Relaxed structures: P-6m2 WC(11-20) on I4/mcm Mo5Si3(101)

4 cells of WC(11-20) on 1 of Mo5Si3(101), with [1-10-2] along [1-1-1]; the film is strained by −4.3% and −4.7% in the plane and +2.6% along its normal. The learned potential PET-MAD placed the film on the substrate, for up to three pairs of terminations. DFT then relaxed up to 6 Å on each side of the interface, with the rest of the substrate held and the rest of the film rigid, and the same atoms of each slab alone.

The interface (32 C, 30 Mo, 18 Si and 32 W atoms), relaxed in r2SCAN+rVV10:
112
Lattice="7.2378 0 0 0.8266 7.1904 0 0 0 38.4" pbc="T T F"
Si 0.787 2.928 7.306
Si 4.502 4.052 7.438
Mo 0.52 0.455 7.542
Mo 6.793 5.144 7.607
Si 5.087 0.335 7.829
Mo 3.052 1.905 7.835
Mo 2.185 4.788 8.351
Mo 6.024 2.475 8.879
Si 3.071 6.999 9.284
Mo 5.095 5.503 9.583
Si 3.754 3.337 9.705
Mo 7.739 6.963 9.665
Mo 1.381 2.209 9.85
Si 7.333 4.35 10.034
Mo 4.235 0.894 10.425
Mo 2.342 4.992 11.086
Si 6.492 1.523 11.514
Mo 5.24 3.68 11.742
Si 2.902 2.582 11.871
Mo 6.922 6.175 11.862
Mo 1.53 0.371 11.954
Si 4.367 6.053 12.213
Mo 0.552 3.382 12.608
Mo 4.408 1.04 13.278
Si 1.419 5.56 13.672
Mo 3.423 4.043 13.919
Si 2.067 1.843 14.033
Mo 6.099 5.438 14.033
Mo 6.957 0.762 14.138
Si 5.692 2.926 14.382
Mo 3.421 6.615 14.731
Mo 0.723 3.541 15.508
Si 4.844 0.028 15.852
Mo 3.594 2.206 16.08
Si 1.245 1.112 16.231
Mo 5.276 4.708 16.24
Mo 0.731 6.102 16.291
Si 2.737 4.578 16.543
Mo 6.138 1.927 16.847
Mo 3.589 6.767 17.57
Si 7.028 4.149 18.102
Mo 1.747 2.607 18.321
Si 0.463 0.283 18.437
Mo 4.406 4.032 18.47
Mo 6.146 6.492 18.482
Si 3.993 1.432 18.656
Mo 2.102 5.099 19.257
Mo 6.246 2.106 19.522
C 1.701 3.101 20.637
C 3.735 4.918 20.626
W 1.826 0.978 20.684
W 5.848 4.612 20.724
C 5.754 6.698 20.669
W 3.777 2.817 20.784
W 7.801 6.433 20.836
C 7.065 1.24 21.052
W 5.402 1.019 22.242
C 3.294 1.317 22.205
W 7.431 2.822 22.239
W 2.212 4.599 22.174
C 7.348 4.937 22.239
W 4.239 6.393 22.157
C 2.151 6.715 22.242
C 5.324 3.146 22.258
W 1.798 1.008 23.729
C 6.933 1.334 23.741
W 3.798 2.819 23.733
C 1.711 3.14 23.716
W 5.818 4.614 23.735
C 3.725 4.934 23.704
W 7.843 6.404 23.748
C 5.736 6.732 23.721
W 5.406 1.016 25.224
C 3.31 1.337 25.227
W 7.424 2.815 25.223
C 5.326 3.137 25.232
W 2.205 4.611 25.217
C 7.347 4.932 25.232
W 4.218 6.407 25.216
C 2.124 6.732 25.232
W 1.785 1.023 26.724
C 6.927 1.34 26.727
W 3.802 2.82 26.724
C 1.705 3.137 26.727
W 5.818 4.618 26.724
C 3.721 4.935 26.727
W 7.834 6.415 26.724
C 5.737 6.733 26.727
W 5.404 1.022 28.212
C 3.312 1.337 28.207
W 7.421 2.82 28.212
C 5.328 3.135 28.207
W 2.199 4.617 28.212
C 7.344 4.932 28.207
W 4.215 6.415 28.212
C 2.122 6.73 28.207
W 1.793 1.015 29.717
C 6.93 1.338 29.712
W 3.809 2.812 29.717
C 1.708 3.135 29.712
W 5.825 4.61 29.717
C 3.724 4.933 29.712
W 7.842 6.407 29.717
C 5.74 6.731 29.712
W 5.365 1.067 31.132
C 3.37 1.274 31.057
W 7.381 2.864 31.132
C 5.386 3.072 31.057
W 2.16 4.662 31.132
C 7.402 4.87 31.057
W 4.176 6.46 31.132
C 2.18 6.667 31.057

The strained slab of P-6m2 WC(11-20) alone (32 C and 32 W atoms), relaxed in r2SCAN+rVV10:
64
Lattice="7.2378 0 0 0.8266 7.1904 0 0 0 24" pbc="T T F"
W 1.786 1.044 6.822
C 7.008 1.276 6.836
W 3.802 2.841 6.822
C 1.786 3.073 6.836
W 5.818 4.639 6.822
C 3.802 4.871 6.836
W 7.835 6.437 6.822
C 5.818 6.668 6.836
W 5.441 1.004 8.242
W 7.457 2.802 8.242
W 2.235 4.599 8.242
W 4.251 6.397 8.242
C 3.347 1.323 8.26
C 5.363 3.12 8.26
C 7.379 4.918 8.26
C 2.158 6.716 8.26
W 1.815 1.012 9.756
C 6.956 1.334 9.751
W 3.831 2.81 9.756
C 1.734 3.132 9.751
W 5.847 4.607 9.756
C 3.75 4.929 9.751
W 7.863 6.405 9.756
C 5.766 6.727 9.751
W 5.43 1.015 11.246
W 7.446 2.813 11.246
W 2.225 4.611 11.246
W 4.241 6.408 11.246
C 3.335 1.337 11.255
C 5.351 3.135 11.255
C 7.367 4.932 11.255
C 2.145 6.73 11.255
W 1.81 1.019 12.75
W 3.826 2.816 12.75
W 5.842 4.614 12.75
W 7.858 6.412 12.75
C 6.951 1.336 12.753
C 1.73 3.134 12.753
C 3.746 4.931 12.753
C 5.762 6.729 12.753
W 5.429 1.019 14.238
C 3.336 1.333 14.233
W 7.445 2.816 14.238
C 5.352 3.131 14.233
W 2.224 4.614 14.238
C 7.368 4.929 14.233
W 4.24 6.411 14.238
C 2.147 6.726 14.233
W 1.818 1.011 15.743
C 6.954 1.334 15.738
W 3.834 2.808 15.743
C 1.733 3.132 15.738
W 5.85 4.606 15.743
C 3.749 4.929 15.738
W 7.866 6.404 15.743
C 5.765 6.727 15.738
C 3.394 1.271 17.083
C 5.41 3.068 17.083
C 7.426 4.866 17.083
C 2.205 6.663 17.083
W 5.39 1.063 17.158
W 7.406 2.861 17.158
W 2.184 4.658 17.158
W 4.2 6.456 17.158

The interface (32 C, 30 Mo, 18 Si and 32 W atoms), relaxed in r2SCAN+rVV10:
112
Lattice="7.2378 0 0 0.8266 7.1904 0 0 0 38.4" pbc="T T F"
Mo 5.937 2.335 7.203
Mo 3.893 6.493 7.729
Si 1.044 2.914 7.823
Si 4.407 4.053 8.03
Mo 0.631 0.463 8.148
Mo 6.782 4.979 8.225
Si 5.298 0.2 8.375
Mo 3.266 1.764 8.475
Mo 2.178 4.838 9.003
Mo 6.07 2.445 9.64
Si 3.087 7.01 10.101
Mo 5.104 5.493 10.241
Mo 7.76 6.93 10.334
Si 3.736 3.326 10.383
Mo 1.385 2.185 10.52
Si 7.346 4.36 10.757
Mo 4.258 0.912 11.165
Mo 2.355 4.995 11.804
Si 6.511 1.505 12.223
Mo 5.234 3.676 12.44
Si 2.893 2.58 12.554
Mo 6.925 6.175 12.554
Mo 1.537 0.379 12.668
Si 4.367 6.053 12.915
Mo 0.552 3.382 13.309
Mo 4.408 1.04 13.979
Si 1.406 5.567 14.369
Mo 3.404 4.068 14.601
Si 2.045 1.827 14.716
Mo 6.955 0.767 14.832
Mo 6.095 5.427 14.766
Si 5.695 2.91 15.118
Mo 3.444 6.605 15.4
Mo 0.764 3.53 16.18
Si 4.827 0.031 16.629
Mo 3.556 2.241 16.662
Si 1.272 1.065 16.942
Mo 5.223 4.679 16.963
Mo 0.717 6.125 16.96
Si 2.7 4.574 17.363
Mo 6.261 1.875 17.611
Mo 3.534 6.762 18.309
Si 7.073 4.076 18.557
Si 4.208 1.487 18.882
Mo 1.859 2.499 19.103
Mo 4.253 4.013 19.33
Mo 6.309 6.343 19.265
Si 0.473 0.403 19.414
C 0.6 1.907 20.821
W 5.721 2.182 20.829
C 2.577 3.722 20.767
C 4.622 5.498 20.806
W 2.493 5.809 20.81
W 0.476 4.027 20.925
C 5.747 0.13 21.047
W 3.694 0.396 20.959
C 4.203 1.912 22.344
W 2.095 2.232 22.311
C 6.204 3.666 22.341
W 4.12 4.021 22.303
C 2.165 0.09 22.355
W 0.097 0.423 22.369
C 0.994 5.506 22.37
W 6.128 5.812 22.365
C 0.579 1.897 23.845
C 2.599 3.691 23.829
C 4.607 5.487 23.843
C 5.798 0.103 23.861
W 3.697 0.424 23.863
W 5.713 2.223 23.857
W 0.498 4.016 23.862
W 2.515 5.809 23.857
W 0.084 0.421 25.349
W 2.1 2.22 25.345
W 4.113 4.015 25.343
C 2.181 0.099 25.356
C 4.195 1.897 25.356
C 6.212 3.693 25.354
C 0.992 5.489 25.355
W 6.13 5.81 25.351
C 5.799 0.095 26.854
W 3.707 0.416 26.851
C 0.578 1.893 26.854
W 5.723 2.214 26.851
C 2.593 3.69 26.854
W 0.502 4.011 26.851
C 4.61 5.488 26.854
W 2.518 5.809 26.851
C 2.178 0.099 28.335
W 0.088 0.416 28.339
C 4.194 1.896 28.335
W 2.104 2.214 28.339
C 6.21 3.694 28.335
W 4.12 4.012 28.339
C 0.989 5.492 28.335
W 6.136 5.809 28.339
C 5.798 0.098 29.84
W 3.7 0.425 29.845
C 0.576 1.896 29.84
W 5.716 2.223 29.845
C 2.592 3.693 29.84
W 0.495 4.02 29.845
C 4.608 5.491 29.84
W 2.511 5.818 29.845
C 2.122 0.164 31.184
C 4.138 1.961 31.184
C 6.154 3.759 31.184
C 0.933 5.556 31.184
W 0.128 0.372 31.259
W 2.144 2.17 31.259
W 4.16 3.968 31.259
W 6.176 5.765 31.259

The interface (32 C, 30 Mo, 18 Si and 32 W atoms), relaxed in r2SCAN+rVV10:
112
Lattice="7.2378 0 0 0.8266 7.1904 0 0 0 38.4" pbc="T T F"
Mo 3.924 6.407 7.415
Si 0.824 2.881 7.62
Si 4.524 3.94 7.644
Mo 0.645 0.376 7.776
Mo 6.766 5.128 7.868
Si 5.258 0.384 8.004
Mo 3.126 1.823 8.156
Mo 2.204 4.797 8.58
Mo 6.033 2.496 9.181
Si 3.06 7.007 9.736
Mo 5.086 5.521 9.858
Mo 7.744 6.927 9.939
Si 3.746 3.345 10.012
Mo 1.382 2.195 10.164
Si 7.331 4.357 10.349
Mo 4.254 0.913 10.768
Mo 2.345 4.998 11.398
Si 6.513 1.524 11.8
Mo 5.246 3.683 12.05
Si 2.905 2.59 12.185
Mo 6.924 6.182 12.165
Mo 1.537 0.379 12.276
Si 4.367 6.053 12.523
Mo 0.552 3.382 12.918
Mo 4.408 1.04 13.588
Si 1.419 5.56 13.982
Mo 3.431 4.045 14.207
Mo 6.963 0.828 14.361
Si 2.047 1.853 14.358
Mo 6.097 5.449 14.411
Si 5.684 2.932 14.744
Mo 3.43 6.631 15.039
Mo 0.746 3.492 15.861
Mo 3.587 2.173 16.347
Mo 7.912 6.294 16.399
Si 5.516 7.099 16.408
Si 1.272 1.144 16.585
Si 2.848 4.615 16.683
Mo 5.316 4.607 16.683
Mo 6.152 1.773 17.146
Mo 3.372 6.774 18.019
Mo 1.184 5.045 18.45
Si 4.085 1.518 18.688
Si 6.413 3.611 18.727
Mo 1.66 2.324 18.934
Mo 3.897 4.096 19.055
Mo 6.072 6.176 19.072
Si 0.288 0.217 19.475
C 2.51 3.586 20.643
C 4.578 5.413 20.634
C 0.523 1.805 20.717
W 5.654 2.12 20.693
C 5.72 0.028 20.803
W 3.616 0.32 20.768
W 7.684 3.926 20.818
W 2.475 5.711 20.762
C 2.121 0.014 22.244
W 7.273 0.33 22.226
C 4.147 1.811 22.193
W 2.041 2.134 22.195
C 6.133 3.584 22.205
W 4.057 3.921 22.157
C 0.938 5.41 22.247
W 6.066 5.723 22.196
C 5.741 0.008 23.715
W 3.645 0.331 23.725
C 0.517 1.808 23.716
W 5.655 2.131 23.712
C 2.543 3.599 23.7
W 7.675 3.925 23.729
C 4.556 5.393 23.699
W 2.461 5.719 23.73
C 2.125 0.008 25.222
W 7.264 0.33 25.213
C 4.141 1.805 25.217
W 2.044 2.128 25.21
C 6.154 3.601 25.219
W 4.059 3.924 25.207
C 0.934 5.398 25.223
W 6.073 5.721 25.211
C 5.742 0.004 26.719
W 3.651 0.325 26.716
C 0.521 1.801 26.719
W 5.667 2.123 26.716
C 2.537 3.599 26.719
W 7.683 3.92 26.716
C 4.553 5.397 26.719
W 2.461 5.718 26.716
C 2.121 0.007 28.2
W 7.269 0.325 28.204
C 4.138 1.805 28.2
W 2.048 2.123 28.204
C 6.154 3.603 28.2
W 4.064 3.92 28.204
C 0.932 5.4 28.2
W 6.08 5.718 28.204
C 5.741 0.007 29.704
W 3.644 0.334 29.71
C 0.519 1.804 29.704
W 5.66 2.131 29.71
C 2.535 3.602 29.704
W 7.676 3.929 29.71
C 4.552 5.4 29.704
W 2.454 5.726 29.71
C 2.066 0.072 31.05
C 4.082 1.87 31.05
C 6.098 3.668 31.05
C 0.876 5.465 31.05
W 0.071 0.281 31.124
W 2.087 2.079 31.124
W 4.104 3.876 31.124
W 6.12 5.674 31.124
